Relaxed structures from a DFT study of Si at the Σ3 (112)[1-10] symmetric tilt grain boundary in fcc Cu

They can include metastable forms and reference structures, such as a clean host or a free molecule. Learned potentials proposed many of the starting structures, and made any amorphous part.

A periodic cell (Cu231Si), relaxed in r2SCAN with the first 20 atoms held:
232
Lattice="5.0567 6.1932 0 -5.0567 6.1932 0 0 0 42.5377" pbc="T T T"
Cu 0 0.061 0.922
Cu -1.264 4.151 0.874
Cu 1.264 4.15 0.874
Cu -2.528 6.254 0.922
Cu 0 6.254 0.922
Cu 2.528 6.254 0.922
Cu -1.264 10.344 0.874
Cu 1.264 10.344 0.874
Cu -2.529 3.63 40.982
Cu 0 3.63 40.982
Cu 2.529 3.63 40.982
Cu 0 9.823 40.982
Cu -3.793 5.758 41.424
Cu -1.264 5.758 41.424
Cu 1.264 5.758 41.424
Cu 3.793 5.758 41.424
Cu -1.264 1.926 42.401
Cu 1.264 1.926 42.401
Cu -1.264 8.119 42.401
Cu 1.264 8.119 42.401
Cu 0.001 2.325 2.026
Cu -2.527 8.518 2.025
Cu 0.002 8.518 2.026
Cu 2.53 8.518 2.025
Cu -3.791 6.569 2.956
Cu -1.263 6.569 2.956
Cu 1.266 6.569 2.956
Cu 3.794 6.569 2.956
Cu -2.525 4.483 3.246
Cu 0.003 4.484 3.246
Cu 2.531 4.484 3.246
Cu 0.003 10.677 3.246
Cu -1.262 2.515 4.213
Cu 1.267 2.515 4.213
Cu -1.262 8.708 4.213
Cu 1.267 8.708 4.213
Cu 0.002 0.458 5.03
Cu -2.527 6.651 5.03
Cu 0.001 6.651 5.03
Cu 2.53 6.651 5.03
Cu -1.263 4.587 5.565
Cu 1.265 4.587 5.564
Cu -1.264 10.78 5.564
Cu 1.265 10.78 5.565
Cu 0 2.547 6.401
Cu -2.528 8.74 6.401
Cu 0 8.741 6.401
Cu 2.529 8.741 6.401
Cu -3.793 6.667 7.16
Cu -1.265 6.667 7.16
Cu 1.263 6.667 7.16
Cu 3.792 6.667 7.16
Cu -2.531 4.605 7.809
Cu -0.002 4.605 7.808
Cu 2.526 4.605 7.808
Cu -0.003 10.798 7.809
Cu -1.267 2.549 8.588
Cu 1.261 2.548 8.587
Cu -1.267 8.741 8.587
Cu 1.261 8.742 8.587
Cu -0.004 0.48 9.325
Cu -2.532 6.673 9.324
Cu -0.004 6.673 9.325
Cu 2.525 6.672 9.324
Cu -1.269 4.61 10.019
Cu 1.259 4.61 10.019
Cu -1.269 10.803 10.019
Cu 1.259 10.803 10.019
Cu -0.005 2.548 10.777
Cu -2.534 8.741 10.775
Cu -0.005 8.742 10.777
Cu 2.523 8.741 10.776
Cu -3.798 6.676 11.504
Cu -1.27 6.677 11.504
Cu 1.258 6.676 11.504
Cu 3.787 6.676 11.504
Cu -2.535 4.611 12.214
Cu -0.008 4.612 12.213
Cu 2.521 4.611 12.213
Cu -0.006 10.805 12.214
Cu -1.272 2.548 12.972
Cu 1.257 2.548 12.969
Cu -1.272 8.742 12.969
Cu 1.257 8.742 12.972
Cu -0.007 0.485 13.687
Cu -2.537 6.677 13.689
Cu -0.009 6.678 13.687
Cu 2.52 6.678 13.687
Cu -1.274 4.612 14.402
Cu 1.254 4.611 14.399
Cu -1.273 10.804 14.399
Cu 1.256 10.805 14.402
Cu -0.008 2.548 15.175
Cu -2.538 8.74 15.174
Cu -0.011 8.742 15.175
Cu 2.519 8.741 15.179
Cu -3.804 6.683 15.87
Cu -1.274 6.683 15.87
Cu 1.253 6.682 15.865
Cu 3.783 6.682 15.865
Cu -2.54 4.612 16.582
Cu -0.012 4.613 16.576
Cu 2.517 4.61 16.572
Cu -0.01 10.806 16.576
Cu 1.253 2.55 17.399
Cu -1.273 2.551 17.399
Cu -1.278 8.743 17.399
Cu 1.249 8.744 17.399
Cu -0.017 0.499 18.036
Cu -2.542 6.691 18.032
Cu -0.01 6.692 18.036
Cu 2.515 6.691 18.025
Cu -1.274 4.611 18.745
Cu 1.25 4.608 18.734
Cu -1.276 10.802 18.734
Cu 1.248 10.804 18.746
Cu -0.008 2.58 19.704
Cu -2.542 8.77 19.701
Cu -0.02 8.774 19.704
Cu 2.514 8.784 19.677
Cu -3.806 6.645 20.151
Cu -1.281 6.646 20.15
Cu 1.255 6.654 20.158
Cu 3.77 6.655 20.159
Cu -1.28 4.241 21.136
Cu 1.253 4.27 21.13
Cu 1.252 10.434 21.137
Cu -1.284 10.464 21.129
Cu -1.287 2.016 22.202
Cu 1.25 2.047 22.174
Cu -2.543 6.129 22.168
Cu -0.024 6.124 22.167
Si 2.513 6.123 22.154
Cu -1.276 8.242 22.172
Cu 1.263 8.21 22.201
Cu -0.007 12.316 22.167
Cu -2.542 3.903 23.309
Cu -0.029 3.884 23.311
Cu 2.515 3.918 23.293
Cu 0.002 10.076 23.311
Cu -3.805 5.883 24.212
Cu -1.279 5.883 24.213
Cu 1.261 5.893 24.189
Cu 3.768 5.893 24.19
Cu -2.54 7.975 24.548
Cu -0.004 1.769 24.582
Cu -0.019 7.962 24.582
Cu 2.517 7.981 24.598
Cu -1.275 3.767 25.502
Cu 1.254 3.766 25.495
Cu -1.278 9.959 25.495
Cu 1.251 9.959 25.503
Cu -2.54 5.829 26.297
Cu -0.006 5.829 26.287
Cu 2.517 5.827 26.295
Cu -0.017 12.022 26.288
Cu -1.272 1.695 26.869
Cu 1.258 1.695 26.864
Cu -1.276 7.888 26.864
Cu 1.253 7.888 26.869
Cu -2.538 3.737 27.685
Cu -0.008 3.737 27.681
Cu 2.519 3.737 27.685
Cu -0.012 9.93 27.682
Cu -3.804 5.804 28.432
Cu -1.271 5.804 28.431
Cu 1.255 5.805 28.434
Cu 3.784 5.805 28.434
Cu -0.007 1.672 29.097
Cu -2.536 7.863 29.097
Cu -0.008 7.864 29.097
Cu 2.521 7.865 29.097
Cu -1.271 3.725 29.867
Cu 1.257 3.725 29.869
Cu -1.271 9.918 29.869
Cu 1.256 9.918 29.868
Cu -2.535 5.789 30.6
Cu -0.007 5.789 30.602
Cu 2.522 5.79 30.602
Cu -0.007 11.982 30.603
Cu -1.27 1.656 31.303
Cu 1.258 1.655 31.303
Cu -1.27 7.848 31.303
Cu 1.258 7.849 31.303
Cu -2.534 3.714 32.054
Cu -0.006 3.714 32.057
Cu 2.523 3.714 32.055
Cu -0.005 9.907 32.056
Cu -3.797 5.774 32.782
Cu -1.27 5.774 32.782
Cu 1.26 5.774 32.783
Cu 3.788 5.774 32.783
Cu -0.004 1.643 33.495
Cu -2.532 7.837 33.494
Cu -0.004 7.836 33.494
Cu 2.525 7.836 33.494
Cu -1.268 3.702 34.249
Cu 1.261 3.702 34.249
Cu -1.268 9.896 34.249
Cu 1.261 9.895 34.249
Cu -2.531 5.762 34.965
Cu -0.003 5.762 34.965
Cu 2.526 5.762 34.966
Cu -0.002 11.955 34.965
Cu -1.266 1.632 35.678
Cu 1.262 1.632 35.678
Cu -1.266 7.825 35.678
Cu 1.262 7.825 35.678
Cu -2.53 3.691 36.454
Cu -0.002 3.691 36.453
Cu 2.527 3.691 36.454
Cu -0.002 9.885 36.453
Cu -3.794 5.747 37.144
Cu -1.265 5.747 37.144
Cu 1.263 5.747 37.144
Cu 3.792 5.747 37.144
Cu 0 1.622 37.852
Cu -2.529 7.816 37.852
Cu 0 7.816 37.852
Cu 2.528 7.816 37.852
Cu -1.264 3.678 38.68
Cu 1.264 3.678 38.68
Cu -1.264 9.871 38.68
Cu 1.264 9.871 38.68
Cu -2.528 5.728 39.306
Cu 0 5.728 39.305
Cu 2.529 5.728 39.306
Cu 0 11.922 39.306
Cu -1.263 1.611 40.012
Cu 1.266 1.611 40.012
Cu -1.263 7.804 40.012
Cu 1.266 7.804 40.012

A periodic cell (Cu231Si), relaxed in r2SCAN with the first 20 atoms held:
232
Lattice="5.0567 6.1932 0 -5.0567 6.1932 0 0 0 42.5377" pbc="T T T"
Cu 0 0.061 0.922
Cu -1.264 4.151 0.874
Cu 1.264 4.15 0.874
Cu -2.528 6.254 0.922
Cu 0 6.254 0.922
Cu 2.528 6.254 0.922
Cu -1.264 10.344 0.874
Cu 1.264 10.344 0.874
Cu -2.529 3.63 40.982
Cu 0 3.63 40.982
Cu 2.529 3.63 40.982
Cu 0 9.823 40.982
Cu -3.793 5.758 41.424
Cu -1.264 5.758 41.424
Cu 1.264 5.758 41.424
Cu 3.793 5.758 41.424
Cu -1.264 1.926 42.401
Cu 1.264 1.926 42.401
Cu -1.264 8.119 42.401
Cu 1.264 8.119 42.401
Cu 0.001 2.329 2.025
Cu -2.527 8.523 2.025
Cu 0.001 8.523 2.025
Cu 2.529 8.523 2.025
Cu -3.791 6.582 2.959
Cu -1.263 6.582 2.959
Cu 1.266 6.582 2.959
Cu 3.794 6.582 2.959
Cu -2.526 4.497 3.237
Cu 0.003 4.497 3.238
Cu 2.531 4.497 3.237
Cu 0.003 10.69 3.237
Cu -1.262 2.537 4.211
Cu 1.266 2.537 4.211
Cu -1.262 8.73 4.211
Cu 1.266 8.73 4.212
Cu 0.001 0.489 5.033
Cu -2.527 6.681 5.033
Cu 0.001 6.682 5.033
Cu 2.53 6.682 5.033
Cu -1.264 4.617 5.558
Cu 1.265 4.617 5.557
Cu -1.264 10.811 5.557
Cu 1.265 10.811 5.558
Cu 0 2.584 6.399
Cu -2.528 8.777 6.4
Cu 0 8.777 6.4
Cu 2.529 8.777 6.4
Cu -3.794 6.707 7.161
Cu -1.265 6.707 7.161
Cu 1.263 6.707 7.161
Cu 3.791 6.707 7.161
Cu -2.531 4.647 7.805
Cu -0.003 4.647 7.805
Cu 2.526 4.647 7.804
Cu -0.003 10.84 7.804
Cu -1.267 2.594 8.586
Cu 1.261 2.594 8.586
Cu -1.267 8.787 8.587
Cu 1.261 8.787 8.586
Cu -0.004 0.528 9.325
Cu -2.533 6.721 9.325
Cu -0.004 6.721 9.325
Cu 2.524 6.721 9.325
Cu -3.798 4.661 10.017
Cu -1.27 4.661 10.017
Cu 1.259 4.661 10.017
Cu 3.787 4.661 10.016
Cu -0.006 2.602 10.775
Cu -2.534 8.795 10.776
Cu -0.006 8.795 10.776
Cu 2.523 8.795 10.775
Cu -3.799 6.733 11.505
Cu -1.271 6.733 11.505
Cu 1.258 6.733 11.505
Cu 3.786 6.732 11.504
Cu -2.536 4.67 12.212
Cu -0.008 4.67 12.212
Cu 2.521 4.67 12.212
Cu -0.008 10.863 12.212
Cu -1.272 2.61 12.97
Cu 1.256 2.61 12.971
Cu -1.272 8.803 12.97
Cu 1.256 8.803 12.971
Cu -0.009 0.549 13.688
Cu -2.537 6.742 13.689
Cu -0.01 6.742 13.689
Cu 2.519 6.742 13.688
Cu -3.802 4.678 14.399
Cu -1.274 4.678 14.399
Cu 1.254 4.678 14.398
Cu 3.783 4.678 14.398
Cu -0.01 2.617 15.177
Cu -2.539 8.81 15.176
Cu -0.011 8.811 15.176
Cu 2.518 8.811 15.177
Cu -3.803 6.755 15.869
Cu -1.276 6.754 15.872
Cu 1.252 6.756 15.868
Cu 3.781 6.754 15.867
Cu -2.541 4.686 16.575
Cu -0.011 4.685 16.574
Cu 2.515 4.685 16.572
Cu -0.011 10.879 16.573
Cu -1.277 2.627 17.404
Cu 1.252 2.628 17.405
Cu -1.277 8.818 17.402
Cu 1.251 8.822 17.405
Cu -0.013 0.577 18.031
Cu -2.544 6.772 18.039
Cu -0.011 6.772 18.039
Cu 2.515 6.771 18.031
Cu -3.806 4.695 18.737
Cu -1.277 4.696 18.731
Cu 1.251 4.695 18.737
Cu 3.779 4.691 18.727
Cu -0.015 2.674 19.705
Cu -2.544 8.866 19.705
Cu -0.013 8.867 19.706
Cu 2.514 8.868 19.706
Cu -3.816 6.732 20.165
Cu -1.279 6.737 20.158
Cu 1.258 6.732 20.164
Cu 3.778 6.725 20.15
Cu -1.279 4.403 21.116
Cu 1.252 4.391 21.129
Cu -1.28 10.577 21.113
Cu 1.246 10.586 21.129
Cu -1.278 2.175 22.051
Cu 1.262 2.157 22.096
Cu -1.278 8.342 22.106
Cu 1.238 8.352 22.095
Cu -0.028 0.06 22.235
Cu -2.545 6.239 22.213
Cu -0.014 6.24 22.212
Cu 2.525 6.252 22.235
Cu -2.542 3.941 23.282
Cu -0.016 3.942 23.281
Cu 2.518 3.958 23.289
Cu -0.021 10.152 23.288
Cu -3.801 5.864 24.248
Cu -1.279 5.872 24.241
Cu 1.242 5.865 24.247
Si 3.777 5.861 24.25
Cu -0.023 1.748 24.46
Cu 2.528 7.94 24.459
Cu -2.543 7.966 24.475
Cu -0.012 7.967 24.474
Cu -1.279 3.721 25.471
Cu 1.23 3.703 25.48
Cu -1.278 9.933 25.471
Cu 1.271 9.895 25.48
Cu -2.539 5.776 26.313
Cu -0.017 5.776 26.313
Cu 2.521 5.782 26.297
Cu -0.021 11.976 26.298
Cu 1.257 1.647 26.826
Cu -1.276 1.667 26.839
Cu 1.248 7.839 26.826
Cu -1.276 7.853 26.812
Cu -2.541 3.688 27.671
Cu -0.012 3.689 27.671
Cu 2.516 3.687 27.667
Cu -0.011 9.88 27.667
Cu -3.807 5.76 28.429
Cu -1.276 5.762 28.436
Cu 1.256 5.76 28.428
Cu 3.781 5.758 28.434
Cu -0.008 1.628 29.075
Cu -2.535 7.822 29.073
Cu -0.011 7.821 29.073
Cu 2.518 7.821 29.074
Cu -1.274 3.683 29.858
Cu 1.256 3.682 29.855
Cu -1.274 9.875 29.859
Cu 1.254 9.875 29.856
Cu -2.538 5.75 30.595
Cu -0.007 5.75 30.594
Cu 2.52 5.75 30.596
Cu -0.008 11.943 30.596
Cu -1.271 1.619 31.286
Cu 1.257 1.62 31.287
Cu -1.271 7.812 31.287
Cu 1.256 7.812 31.287
Cu -2.536 3.68 32.046
Cu -0.007 3.68 32.046
Cu 2.521 3.68 32.047
Cu -0.007 9.873 32.047
Cu -3.799 5.744 32.776
Cu -1.27 5.744 32.774
Cu 1.258 5.744 32.776
Cu 3.786 5.745 32.776
Cu -0.006 1.616 33.484
Cu -2.534 7.808 33.485
Cu -0.005 7.808 33.485
Cu 2.523 7.808 33.484
Cu -1.269 3.677 34.241
Cu 1.259 3.677 34.243
Cu -1.269 9.87 34.241
Cu 1.26 9.87 34.242
Cu -2.532 5.739 34.959
Cu -0.005 5.739 34.959
Cu 2.524 5.739 34.96
Cu -0.004 11.933 34.96
Cu -1.267 1.612 35.672
Cu 1.261 1.612 35.672
Cu -1.268 7.806 35.672
Cu 1.261 7.806 35.672
Cu -2.531 3.674 36.449
Cu -0.003 3.674 36.449
Cu 2.526 3.674 36.449
Cu -0.003 9.867 36.449
Cu -3.794 5.732 37.139
Cu -1.266 5.732 37.14
Cu 1.262 5.732 37.139
Cu 3.791 5.732 37.14
Cu -0.001 1.61 37.849
Cu -2.53 7.803 37.849
Cu -0.001 7.803 37.849
Cu 2.527 7.803 37.848
Cu -1.265 3.669 38.677
Cu 1.264 3.669 38.676
Cu -1.265 9.863 38.677
Cu 1.264 9.863 38.676
Cu -2.529 5.721 39.304
Cu 0 5.721 39.304
Cu 2.528 5.721 39.304
Cu 0 11.915 39.304
Cu -1.263 1.607 40.011
Cu 1.265 1.607 40.011
Cu -1.263 7.8 40.011
Cu 1.265 7.801 40.011

A periodic cell (Cu231Si), relaxed in r2SCAN with the first 20 atoms held:
232
Lattice="5.0567 6.1932 0 -5.0567 6.1932 0 0 0 42.5377" pbc="T T T"
Cu 0 0.061 0.922
Cu -1.264 4.151 0.874
Cu 1.264 4.15 0.874
Cu -2.528 6.254 0.922
Cu 0 6.254 0.922
Cu 2.528 6.254 0.922
Cu -1.264 10.344 0.874
Cu 1.264 10.344 0.874
Cu -2.529 3.63 40.982
Cu 0 3.63 40.982
Cu 2.529 3.63 40.982
Cu 0 9.823 40.982
Cu -3.793 5.758 41.424
Cu -1.264 5.758 41.424
Cu 1.264 5.758 41.424
Cu 3.793 5.758 41.424
Cu -1.264 1.926 42.401
Cu 1.264 1.926 42.401
Cu -1.264 8.119 42.401
Cu 1.264 8.119 42.401
Cu 0.001 2.328 2.026
Cu -2.527 8.521 2.026
Cu 0.001 8.521 2.026
Cu 2.53 8.521 2.025
Cu -3.791 6.578 2.959
Cu -1.263 6.578 2.959
Cu 1.266 6.578 2.959
Cu 3.794 6.578 2.959
Cu -2.526 4.493 3.24
Cu 0.003 4.493 3.24
Cu 2.531 4.493 3.241
Cu 0.003 10.686 3.241
Cu -1.262 2.53 4.213
Cu 1.266 2.53 4.212
Cu -1.262 8.723 4.213
Cu 1.267 8.723 4.213
Cu 0.001 0.479 5.033
Cu -2.527 6.673 5.033
Cu 0.001 6.672 5.033
Cu 2.53 6.672 5.033
Cu -1.264 4.608 5.56
Cu 1.265 4.608 5.56
Cu -1.264 10.801 5.561
Cu 1.265 10.801 5.56
Cu 0.001 2.573 6.401
Cu -2.528 8.766 6.401
Cu 0.001 8.766 6.401
Cu 2.528 8.766 6.401
Cu -3.794 6.695 7.162
Cu -1.265 6.695 7.161
Cu 1.263 6.695 7.162
Cu 3.792 6.695 7.162
Cu -2.531 4.635 7.806
Cu -0.003 4.635 7.806
Cu 2.526 4.634 7.807
Cu -0.003 10.828 7.806
Cu -1.267 2.581 8.588
Cu 1.262 2.581 8.588
Cu -1.267 8.774 8.588
Cu 1.261 8.774 8.589
Cu -0.004 0.514 9.326
Cu -2.532 6.707 9.326
Cu -0.004 6.707 9.326
Cu 2.525 6.707 9.326
Cu -1.269 4.646 10.019
Cu 1.259 4.646 10.018
Cu 3.787 4.646 10.019
Cu 1.259 10.84 10.018
Cu -0.006 2.586 10.777
Cu -2.533 8.78 10.778
Cu -0.005 8.78 10.778
Cu 2.523 8.78 10.777
Cu -3.799 6.716 11.506
Cu -1.27 6.716 11.506
Cu 1.259 6.716 11.506
Cu 3.786 6.717 11.508
Cu -2.536 4.653 12.214
Cu -0.007 4.653 12.214
Cu 2.521 4.654 12.215
Cu -0.007 10.847 12.215
Cu -1.272 2.592 12.973
Cu 1.255 2.592 12.971
Cu -1.272 8.785 12.974
Cu 1.258 8.786 12.971
Cu -0.008 0.532 13.694
Cu -2.537 6.723 13.689
Cu -0.008 6.723 13.689
Cu 2.519 6.725 13.694
Cu -3.801 4.66 14.402
Cu -1.274 4.66 14.4
Cu 1.253 4.66 14.402
Cu 3.783 4.662 14.401
Cu -0.012 2.6 15.178
Cu -2.541 8.791 15.173
Cu -0.008 8.791 15.173
Cu 2.52 8.793 15.178
Cu -3.798 6.736 15.876
Cu -1.276 6.734 15.872
Cu 1.248 6.735 15.876
Cu 3.781 6.74 15.873
Cu -2.541 4.666 16.581
Cu -0.012 4.666 16.582
Cu 2.515 4.668 16.573
Cu -0.011 10.862 16.573
Cu -1.278 2.615 17.41
Cu 1.251 2.598 17.398
Cu -1.277 8.809 17.378
Cu 1.252 8.791 17.398
Cu -0.014 0.55 18.035
Cu 2.516 6.743 18.035
Cu -2.539 6.745 18.053
Cu -0.017 6.745 18.053
Cu 1.273 4.639 18.742
Cu 3.78 4.657 18.738
Cu 1.229 10.833 18.743
Cu -1.277 4.685 18.755
Cu -0.015 2.635 19.703
Cu -2.535 8.803 19.719
Cu -0.019 8.803 19.72
Cu 2.516 8.827 19.705
Cu -3.811 6.691 20.161
Si -1.279 6.704 20.157
Cu 1.251 6.691 20.161
Cu 3.777 6.697 20.155
Cu -1.28 4.34 21.129
Cu 1.264 4.31 21.139
Cu -1.279 10.537 21.123
Cu 1.233 10.503 21.139
Cu -1.277 2.113 22.134
Cu -1.277 8.306 22.11
Cu 1.238 2.099 22.175
Cu -2.538 6.195 22.177
Cu -0.022 6.195 22.177
Cu 2.518 6.193 22.196
Cu 5.037 6.193 22.196
Cu 1.264 8.292 22.176
Cu -2.541 3.933 23.301
Cu -0.016 3.932 23.3
Cu 2.52 3.929 23.296
Cu -0.02 10.123 23.296
Cu -3.803 5.879 24.221
Cu -1.279 5.878 24.229
Cu 1.246 5.878 24.221
Cu 3.778 5.876 24.234
Cu -0.015 1.768 24.522
Cu -2.539 7.963 24.508
Cu -0.016 7.963 24.509
Cu 2.517 7.961 24.523
Cu -1.278 3.736 25.488
Cu 1.252 3.736 25.484
Cu -1.278 9.928 25.487
Cu 1.248 9.93 25.484
Cu -2.542 5.79 26.302
Cu -0.012 5.789 26.302
Cu 2.513 5.789 26.302
Cu -0.011 11.982 26.302
Cu -1.276 1.659 26.837
Cu 1.253 1.66 26.833
Cu -1.276 7.854 26.833
Cu 1.251 7.854 26.833
Cu -2.541 3.697 27.672
Cu -0.011 3.696 27.672
Cu 2.516 3.696 27.673
Cu -0.012 9.889 27.673
Cu -3.803 5.767 28.432
Cu -1.275 5.769 28.431
Cu 1.253 5.768 28.432
Cu 3.781 5.767 28.431
Cu -0.009 1.635 29.079
Cu -2.538 7.829 29.079
Cu -0.009 7.829 29.08
Cu 2.519 7.829 29.08
Cu -1.273 3.69 29.859
Cu 1.255 3.69 29.86
Cu -1.274 9.883 29.859
Cu 1.255 9.883 29.86
Cu -2.536 5.758 30.597
Cu -0.009 5.758 30.597
Cu 2.52 5.758 30.597
Cu -0.008 11.951 30.597
Cu -1.271 1.626 31.291
Cu 1.257 1.626 31.292
Cu -1.271 7.819 31.291
Cu 1.257 7.819 31.292
Cu -2.535 3.686 32.048
Cu -0.007 3.686 32.048
Cu 2.522 3.686 32.048
Cu -0.007 9.879 32.048
Cu -3.799 5.749 32.778
Cu -1.27 5.749 32.778
Cu 1.258 5.749 32.777
Cu 3.786 5.749 32.777
Cu -0.005 1.62 33.487
Cu -2.533 7.813 33.487
Cu -0.005 7.813 33.487
Cu 2.523 7.813 33.487
Cu -1.269 3.681 34.243
Cu 1.26 3.681 34.243
Cu -1.269 9.874 34.243
Cu 1.259 9.874 34.243
Cu -2.532 5.743 34.961
Cu -0.004 5.744 34.961
Cu 2.524 5.743 34.961
Cu -0.004 11.937 34.961
Cu -1.267 1.616 35.674
Cu 1.261 1.616 35.673
Cu -1.267 7.809 35.674
Cu 1.261 7.809 35.674
Cu -2.531 3.677 36.449
Cu -0.002 3.677 36.449
Cu 2.526 3.677 36.449
Cu -0.002 9.87 36.449
Cu -3.794 5.734 37.141
Cu -1.266 5.735 37.141
Cu 1.262 5.735 37.141
Cu 3.791 5.735 37.141
Cu -0.001 1.612 37.849
Cu -2.53 7.805 37.849
Cu -0.001 7.805 37.849
Cu 2.527 7.805 37.849
Cu -1.265 3.671 38.677
Cu 1.264 3.671 38.677
Cu -1.265 9.864 38.677
Cu 1.264 9.864 38.677
Cu -2.528 5.723 39.305
Cu 0 5.723 39.305
Cu 2.528 5.722 39.305
Cu 0 11.916 39.304
Cu -1.263 1.608 40.011
Cu 1.265 1.608 40.011
Cu -1.263 7.801 40.011
Cu 1.265 7.801 40.011
